Relaxed structures from a DFT study of Y on W's site at the top of the slip by 1/2[11-1] on (112) in W (Im-3m)

They can include metastable forms and reference structures, such as a clean host or a free molecule. Learned potentials proposed many of the starting structures, and made any amorphous part.

A guest at one site (W101Y), relaxed in r2SCAN with the slip held:
102
Lattice="0 -8.9631 0 8.2331 4.4815 0 0.6495 -2.2408 22.1807" pbc="T T T"
W 0.915 -6.723 0.541
W 3.659 -6.722 0.541
W 0.916 -2.24 0.541
W 3.658 -2.242 0.541
W 6.404 -2.241 0.541
W 6.404 2.241 0.54
W 1.828 -4.482 1.829
W 4.575 -4.482 1.831
W 7.317 -4.481 1.83
W 1.831 0 1.833
W 4.574 0.001 1.832
W 7.318 0 1.831
W 2.745 -6.725 3.121
W 2.746 -2.238 3.121
W 5.487 -2.238 3.117
W 8.234 -2.242 3.118
W 5.488 2.238 3.118
W 8.234 2.242 3.118
W 0.912 -8.963 4.408
W 0.917 -4.482 4.405
W 3.657 -4.482 4.4
W 6.406 -4.481 4.41
W 3.658 0 4.421
W 6.405 0 4.411
W 1.829 -6.723 5.698
W 4.58 -6.721 5.701
W 7.313 -2.251 5.687
W 1.828 -2.239 5.699
W 4.579 -2.243 5.701
W 7.314 2.25 5.688
W 2.755 -4.482 6.96
W 5.455 -4.481 6.961
W 8.22 -4.481 7.003
W 2.753 0 6.972
W 5.512 -0.001 6.978
W 8.237 0.001 6.97
W 0.89 -6.662 8.255
W 3.68 -6.738 8.279
W 0.891 -2.302 8.255
W 3.676 -2.225 8.282
W 6.41 -2.246 8.28
W 6.409 2.247 8.278
W 1.848 -4.483 9.537
W 4.508 -4.48 9.569
W 7.081 -4.483 9.576
W 4.795 0 9.575
W 7.392 0 9.605
Y 1.82 -8.963 9.719
W 4.293 -6.706 11.096
W 4.293 -2.253 11.098
W 7.079 -2.24 11.097
W 7.086 2.24 11.098
W 1.548 -6.577 11.169
W 1.552 -2.39 11.169
W 2.494 -4.482 12.406
W 5.233 -4.481 12.389
W 7.985 -4.482 12.395
W 5.211 0.001 12.375
W 7.939 0.001 12.437
W 2.478 -8.963 12.509
W 0.643 -6.709 13.719
W 3.405 -6.718 13.716
W 6.134 -6.718 13.692
W 0.642 -2.253 13.72
W 3.405 -2.245 13.716
W 6.135 -2.245 13.693
W 1.564 -8.963 14.987
W 1.563 -4.482 14.994
W 4.309 -4.482 14.977
W 7.053 -4.481 14.976
W 4.32 0 14.986
W 7.043 0 14.982
W 2.48 -6.723 16.279
W 5.225 -6.72 16.274
W 2.48 -2.24 16.279
W 5.225 -2.242 16.274
W 7.966 -2.243 16.276
W 7.965 2.243 16.276
W 0.648 -8.963 17.569
W 3.395 -8.964 17.562
W 0.647 -4.481 17.565
W 3.396 -4.481 17.564
W 6.138 -4.482 17.561
W 6.139 0 17.565
W 1.564 -6.721 18.855
W 4.309 -6.722 18.853
W 7.052 -6.723 18.856
W 1.564 -2.241 18.855
W 4.309 -2.241 18.854
W 7.053 -2.24 18.856
W 2.48 -8.963 20.143
W 2.479 -4.481 20.142
W 5.223 -4.482 20.142
W 7.968 -4.481 20.142
W 5.223 0.001 20.143
W 7.967 -0.001 20.143
W 0.65 -6.723 21.433
W 3.394 -6.722 21.432
W 6.137 -6.723 21.431
W 0.65 -2.24 21.434
W 3.394 -2.241 21.433
W 6.138 -2.241 21.433

A guest at one site (W101Y), relaxed in r2SCAN with the slip held:
102
Lattice="0 -8.9631 0 8.2331 4.4815 0 0.6495 -2.2408 22.1807" pbc="T T T"
W 0.917 -6.722 0.541
W 3.66 -6.722 0.537
W 0.914 -2.241 0.539
W 3.66 -2.241 0.539
W 6.401 -2.241 0.537
W 6.404 2.241 0.539
W 1.831 -4.482 1.829
W 4.572 -4.485 1.827
W 7.319 -4.481 1.827
W 1.831 0 1.83
W 4.571 0.003 1.827
W 7.32 0 1.826
W 2.74 -6.722 3.129
W 2.746 -2.241 3.115
W 5.492 -2.241 3.116
W 8.228 -2.241 3.112
W 5.491 2.241 3.121
W 8.235 2.241 3.118
W 0.915 -8.969 4.406
W 0.915 -4.475 4.405
W 3.665 -4.476 4.404
W 6.398 -4.478 4.4
W 3.666 -0.006 4.404
W 6.397 -0.004 4.399
W 1.842 -6.723 5.662
W 4.575 -6.722 5.704
W 1.838 -2.24 5.695
W 4.564 -2.241 5.692
W 7.313 -2.241 5.705
W 7.312 2.241 5.702
W 2.758 -4.478 6.987
W 5.492 -4.481 6.977
W 8.215 -4.531 6.964
W 2.758 -0.003 6.988
W 5.493 -0.001 6.978
W 8.216 0.05 6.962
W 3.755 -6.722 8.295
W 0.913 -2.24 8.287
W 3.681 -2.242 8.268
W 6.31 -2.241 8.298
W 6.402 2.24 8.294
Y 0.893 -6.722 8.394
W 4.572 -4.478 9.599
W 7.28 -4.512 9.596
W 4.579 -0.003 9.6
W 7.285 0.031 9.596
W 1.861 -4.354 9.654
W 1.867 -0.127 9.654
W 4.323 -6.723 11.114
W 1.555 -2.242 11.148
W 4.286 -2.241 11.097
W 7.045 -2.239 11.121
W 7.057 2.239 11.12
W 1.587 -6.721 11.181
W 2.482 -8.962 12.421
W 2.483 -4.483 12.421
W 5.224 -4.484 12.398
W 7.963 -4.479 12.399
W 5.224 0.002 12.398
W 7.963 -0.001 12.4
W 0.648 -6.722 13.699
W 3.404 -6.723 13.707
W 6.14 -6.722 13.704
W 0.646 -2.241 13.714
W 3.392 -2.24 13.7
W 6.133 -2.241 13.692
W 1.564 -8.961 14.981
W 1.564 -4.484 14.982
W 4.311 -4.481 14.979
W 7.051 -4.48 14.975
W 4.311 0 14.979
W 7.051 -0.002 14.977
W 2.479 -6.722 16.269
W 5.225 -6.722 16.27
W 2.48 -2.24 16.27
W 5.224 -2.242 16.266
W 7.966 -2.241 16.266
W 7.968 2.241 16.27
W 0.648 -8.962 17.56
W 3.395 -8.963 17.559
W 0.648 -4.482 17.559
W 3.394 -4.482 17.559
W 6.139 -4.482 17.56
W 6.138 0 17.559
W 1.564 -6.722 18.848
W 4.308 -6.722 18.849
W 7.053 -6.723 18.849
W 1.565 -2.241 18.848
W 4.309 -2.24 18.848
W 7.053 -2.24 18.85
W 2.478 -8.963 20.138
W 2.479 -4.481 20.139
W 5.223 -4.482 20.137
W 7.969 -4.482 20.139
W 5.223 0 20.14
W 7.969 0 20.139
W 0.649 -6.723 21.429
W 3.393 -6.722 21.427
W 6.139 -6.721 21.427
W 0.649 -2.24 21.429
W 3.393 -2.241 21.427
W 6.139 -2.242 21.427

A guest at one site (W101Y), relaxed in r2SCAN with the slip held:
102
Lattice="0 -8.9631 0 8.2331 4.4815 0 0.6495 -2.2408 22.1807" pbc="T T T"
W 0.916 -6.722 0.535
W 3.66 -6.721 0.538
W 0.916 -2.241 0.536
W 3.66 -2.241 0.538
W 6.401 -2.238 0.535
W 6.402 2.237 0.535
W 1.832 -4.481 1.829
W 4.575 -4.482 1.826
W 7.318 -4.481 1.823
W 1.825 0 1.817
W 4.572 0 1.837
W 7.322 0 1.833
W 2.743 -6.715 3.115
W 2.743 -2.248 3.115
W 5.496 -2.248 3.114
W 8.227 -2.243 3.108
W 5.496 2.248 3.114
W 8.227 2.243 3.109
W 0.899 -8.963 4.401
W 0.91 -4.482 4.418
W 3.668 -4.481 4.407
W 6.395 -4.481 4.402
W 3.676 0.001 4.352
W 6.406 0 4.41
W 1.81 -6.664 5.681
W 4.591 -6.71 5.708
W 1.811 -2.298 5.682
W 4.591 -2.254 5.708
W 7.32 -2.242 5.706
W 7.32 2.242 5.706
W 2.742 -4.481 7.005
W 5.501 -4.481 6.994
W 8.168 -4.481 6.99
Y 2.748 -0.001 7.019
W 5.556 0 7
W 8.216 0 7
W 0.895 -6.709 8.32
W 3.677 -6.666 8.347
W 0.892 -2.254 8.32
W 3.679 -2.296 8.35
W 6.406 -2.239 8.313
W 6.406 2.238 8.312
W 1.799 -4.482 9.608
W 4.591 -4.483 9.591
W 7.311 -4.48 9.602
W 4.615 0 9.622
W 7.33 0 9.61
W 1.798 -8.963 9.668
W 1.573 -6.705 11.127
W 4.3 -6.726 11.126
W 1.576 -2.259 11.127
W 4.298 -2.239 11.127
W 7.054 -2.234 11.114
W 7.051 2.237 11.113
W 2.479 -8.963 12.411
W 2.478 -4.481 12.404
W 5.222 -4.482 12.395
W 7.969 -4.481 12.39
W 5.225 0 12.4
W 7.968 0 12.401
W 0.647 -6.722 13.7
W 3.395 -6.722 13.702
W 6.139 -6.722 13.696
W 0.647 -2.241 13.699
W 3.396 -2.24 13.702
W 6.138 -2.242 13.696
W 1.563 -8.963 14.973
W 1.564 -4.481 14.975
W 4.309 -4.482 14.973
W 7.052 -4.482 14.97
W 4.311 0 14.974
W 7.053 0 14.974
W 2.478 -6.723 16.266
W 5.224 -6.722 16.265
W 2.478 -2.241 16.266
W 5.224 -2.241 16.267
W 7.968 -2.241 16.265
W 7.968 2.241 16.266
W 0.649 -8.963 17.556
W 3.394 -8.963 17.555
W 0.649 -4.482 17.555
W 3.394 -4.482 17.555
W 6.139 -4.482 17.554
W 6.139 0 17.555
W 1.564 -6.722 18.846
W 4.309 -6.722 18.846
W 7.053 -6.723 18.845
W 1.566 -2.241 18.846
W 4.309 -2.24 18.844
W 7.052 -2.241 18.847
W 2.479 -8.964 20.136
W 2.479 -4.481 20.135
W 5.223 -4.482 20.134
W 7.968 -4.482 20.134
W 5.222 0.001 20.135
W 7.969 0.001 20.135
W 0.65 -6.722 21.427
W 3.393 -6.722 21.427
W 6.138 -6.722 21.426
W 0.647 -2.241 21.426
W 3.396 -2.241 21.429
W 6.14 -2.241 21.425

A guest at one site (W101Y), relaxed in r2SCAN with the slip held:
102
Lattice="0 -8.9631 0 8.2331 4.4815 0 0.6495 -2.2408 22.1807" pbc="T T T"
Y 0.915 -6.722 0.548
W 0.915 -2.241 0.548
W 3.679 -2.241 0.539
W 6.338 -2.24 0.544
W 3.725 -6.723 0.552
W 6.384 2.241 0.558
W 4.57 -4.481 1.857
W 7.3 -4.493 1.856
W 1.851 -4.42 1.877
W 1.851 -0.062 1.877
W 4.571 0 1.857
W 7.301 0.012 1.856
W 2.749 -2.24 3.142
W 5.485 -2.241 3.148
W 2.759 -6.723 3.163
W 8.22 -2.241 3.207
W 5.496 2.241 3.159
W 8.223 2.24 3.153
W 0.916 -8.972 4.448
W 0.917 -4.473 4.448
W 6.396 -4.488 4.447
W 6.396 0.007 4.448
W 3.665 -4.484 4.452
W 3.665 0.002 4.452
W 1.835 -6.722 5.746
W 4.574 -6.722 5.742
W 1.828 -2.241 5.734
W 4.571 -2.24 5.731
W 7.319 -2.241 5.728
W 7.317 2.241 5.739
W 2.744 -4.481 7.016
W 5.49 -4.478 7.016
W 8.232 -4.482 7.013
W 2.744 -0.001 7.016
W 5.49 -0.003 7.017
W 8.232 0 7.013
W 0.913 -6.722 8.307
W 3.663 -6.722 8.311
W 0.914 -2.241 8.31
W 3.658 -2.241 8.311
W 6.403 -2.241 8.313
W 6.403 2.24 8.311
W 1.83 -8.961 9.595
W 1.829 -4.482 9.596
W 4.573 -4.482 9.596
W 7.319 -4.482 9.597
W 4.574 0 9.599
W 7.319 0 9.597
W 1.564 -6.722 11.099
W 4.307 -6.721 11.1
W 1.566 -2.24 11.097
W 4.309 -2.242 11.098
W 7.052 -2.241 11.1
W 7.054 2.24 11.099
W 2.48 -8.964 12.381
W 2.478 -4.481 12.384
W 5.223 -4.481 12.383
W 7.969 -4.482 12.384
W 5.223 0 12.386
W 7.968 0.001 12.385
W 0.65 -6.723 13.68
W 3.394 -6.722 13.679
W 6.138 -6.722 13.679
W 0.65 -2.24 13.68
W 3.393 -2.242 13.679
W 6.138 -2.241 13.679
W 1.567 -8.963 14.959
W 1.563 -4.482 14.958
W 4.308 -4.481 14.956
W 7.051 -4.481 14.956
W 4.31 0 14.955
W 7.053 0 14.958
W 5.222 -6.725 16.248
W 2.48 -2.242 16.25
W 5.222 -2.238 16.248
W 7.968 -2.24 16.247
W 7.969 2.241 16.247
W 2.48 -6.721 16.25
W 0.644 -8.963 17.529
W 3.393 -8.963 17.548
W 0.651 -4.481 17.543
W 3.395 -4.482 17.538
W 6.138 -4.482 17.534
W 6.142 0 17.546
W 1.563 -6.714 18.828
W 4.316 -6.716 18.828
W 7.047 -6.719 18.823
W 1.562 -2.25 18.828
W 4.316 -2.248 18.827
W 7.047 -2.243 18.823
W 2.492 -8.963 20.067
W 2.49 -4.482 20.122
W 5.216 -4.482 20.117
W 7.952 -4.482 20.112
W 5.227 0 20.127
W 7.963 0 20.135
W 0.629 -6.662 21.398
W 3.412 -6.71 21.42
W 6.141 -6.723 21.419
W 0.629 -2.301 21.398
W 3.412 -2.253 21.42
W 6.141 -2.24 21.419

A guest at one site (W101Y), relaxed in r2SCAN with the slip held:
102
Lattice="0 -8.9631 0 8.2331 4.4815 0 0.6495 -2.2408 22.1807" pbc="T T T"
W 0.936 -6.783 0.584
W 3.656 -6.722 0.563
W 6.385 -2.253 0.562
W 0.936 -2.181 0.584
W 3.656 -2.241 0.564
W 6.385 2.253 0.563
W 1.834 0 1.847
W 1.845 -4.482 1.87
W 4.581 -4.481 1.865
W 7.308 -4.482 1.86
W 4.57 0 1.854
W 7.305 0 1.914
W 2.75 -6.72 3.159
W 2.751 -2.243 3.159
W 5.481 -2.248 3.154
W 8.234 -2.25 3.155
W 5.481 2.248 3.155
W 8.235 2.25 3.154
W 0.913 -8.963 4.439
W 3.66 -4.481 4.447
W 6.402 -4.482 4.444
W 3.655 0 4.436
W 6.405 0 4.434
W 0.92 -4.481 4.452
W 1.829 -6.723 5.736
W 4.575 -6.725 5.735
W 1.829 -2.241 5.736
W 4.575 -2.238 5.735
W 7.317 -2.241 5.733
W 7.318 2.242 5.733
W 2.747 -4.482 7.012
W 5.489 -4.482 7.012
W 8.234 -4.482 7.011
W 2.745 0 7.011
W 5.488 0 7.013
W 8.23 0 7.01
W 0.914 -6.722 8.307
W 3.659 -6.721 8.311
W 0.915 -2.242 8.308
W 3.659 -2.241 8.31
W 6.404 -2.242 8.309
W 6.404 2.242 8.309
W 1.83 -8.964 9.591
W 1.827 -4.481 9.592
W 4.573 -4.481 9.593
W 7.318 -4.482 9.592
W 4.576 0 9.591
W 7.319 0.001 9.595
W 1.563 -6.723 11.094
W 4.306 -6.722 11.097
W 1.564 -2.24 11.096
W 4.31 -2.241 11.095
W 7.055 -2.241 11.097
W 7.053 2.242 11.097
W 2.479 -8.964 12.379
W 2.479 -4.481 12.379
W 5.223 -4.481 12.379
W 7.968 -4.481 12.381
W 5.224 -0.001 12.377
W 7.968 -0.001 12.381
W 0.653 -6.722 13.678
W 3.395 -6.723 13.675
W 6.138 -6.722 13.677
W 0.648 -2.241 13.677
W 3.393 -2.241 13.676
W 6.136 -2.241 13.676
W 1.565 -8.964 14.955
W 1.565 -4.481 14.955
W 4.307 -4.484 14.953
W 7.053 -4.482 14.952
W 4.308 0.003 14.953
W 7.053 0.001 14.952
W 2.481 -2.241 16.244
W 5.223 -2.241 16.241
W 7.962 -2.241 16.236
W 7.97 2.241 16.249
W 2.478 -6.722 16.255
W 5.227 -6.722 16.252
W 0.648 -8.972 17.534
W 3.401 -8.97 17.534
W 0.648 -4.472 17.534
W 3.402 -4.475 17.534
W 6.132 -4.479 17.529
W 6.132 -0.002 17.529
W 1.577 -6.722 18.774
W 4.313 -6.723 18.834
W 7.049 -6.722 18.841
W 1.575 -2.241 18.828
W 4.301 -2.241 18.824
W 7.038 -2.241 18.818
W 2.497 -8.976 20.126
W 2.497 -4.469 20.126
W 5.226 -4.481 20.125
W 7.947 -4.541 20.104
W 5.226 0 20.125
W 7.947 0.06 20.104
Y 0.649 -6.722 21.434
W 3.46 -6.722 21.438
W 6.119 -6.722 21.444
W 0.649 -2.241 21.434
W 3.413 -2.241 21.425
W 6.072 -2.241 21.431
